Relaxed structures: I41/amd Sn(110) on I41/amd MoB(001)

9 cells of Sn(110) on 12 of MoB(001), with [1-13] along [010]; the film is strained by +0.4% and −2.0% in the plane and +0.8% along its normal. The learned potential PET-MAD placed the film on the substrate, for up to three pairs of terminations. DFT then relaxed up to 6 Å on each side of the interface, with the rest of the substrate held and the rest of the film rigid, and the same atoms of each slab alone.

The strained slab of I41/amd Sn(110) alone (Sn54), relaxed in r2SCAN+rVV10:
54
Lattice="-6.2301 0 0 -3.115 -18.6902 0 0 0 24" pbc="T T F"
Sn -3.037 -16.819 6.805
Sn -6.844 -14.742 6.805
Sn -4.419 -12.664 6.806
Sn -1.998 -10.587 6.806
Sn -5.804 -8.511 6.806
Sn -3.385 -6.434 6.805
Sn -0.96 -4.358 6.805
Sn -4.768 -2.282 6.804
Sn -2.345 -0.205 6.805
Sn -6.795 -17.094 8.759
Sn -4.372 -15.018 8.758
Sn -8.179 -12.941 8.759
Sn -5.757 -10.866 8.759
Sn -3.335 -8.787 8.76
Sn -7.143 -6.711 8.758
Sn -4.719 -4.633 8.759
Sn -2.297 -2.557 8.758
Sn -6.103 -0.481 8.759
Sn -4.588 -17.819 10.951
Sn -8.396 -15.742 10.951
Sn -5.97 -13.665 10.952
Sn -3.549 -11.589 10.952
Sn -7.357 -9.512 10.951
Sn -4.937 -7.436 10.951
Sn -2.513 -5.36 10.951
Sn -6.321 -3.283 10.951
Sn -3.897 -1.206 10.951
Sn -8.113 -17.985 13.008
Sn -5.69 -15.909 13.008
Sn -3.267 -13.832 13.008
Sn -7.074 -11.755 13.008
Sn -4.652 -9.678 13.008
Sn -2.229 -7.602 13.008
Sn -6.036 -5.525 13.008
Sn -3.613 -3.448 13.008
Sn -1.191 -1.372 13.008
Sn -3.794 -16.957 15.156
Sn -7.601 -14.881 15.156
Sn -5.179 -12.804 15.156
Sn -2.756 -10.727 15.156
Sn -6.563 -8.651 15.156
Sn -4.14 -6.574 15.156
Sn -1.717 -4.497 15.156
Sn -5.525 -2.421 15.156
Sn -3.102 -0.344 15.156
Sn -6.894 -16.951 17.162
Sn -4.471 -14.875 17.162
Sn -8.278 -12.798 17.162
Sn -5.855 -10.721 17.162
Sn -3.433 -8.645 17.162
Sn -7.24 -6.568 17.162
Sn -4.817 -4.491 17.162
Sn -2.394 -2.415 17.162
Sn -6.202 -0.338 17.162
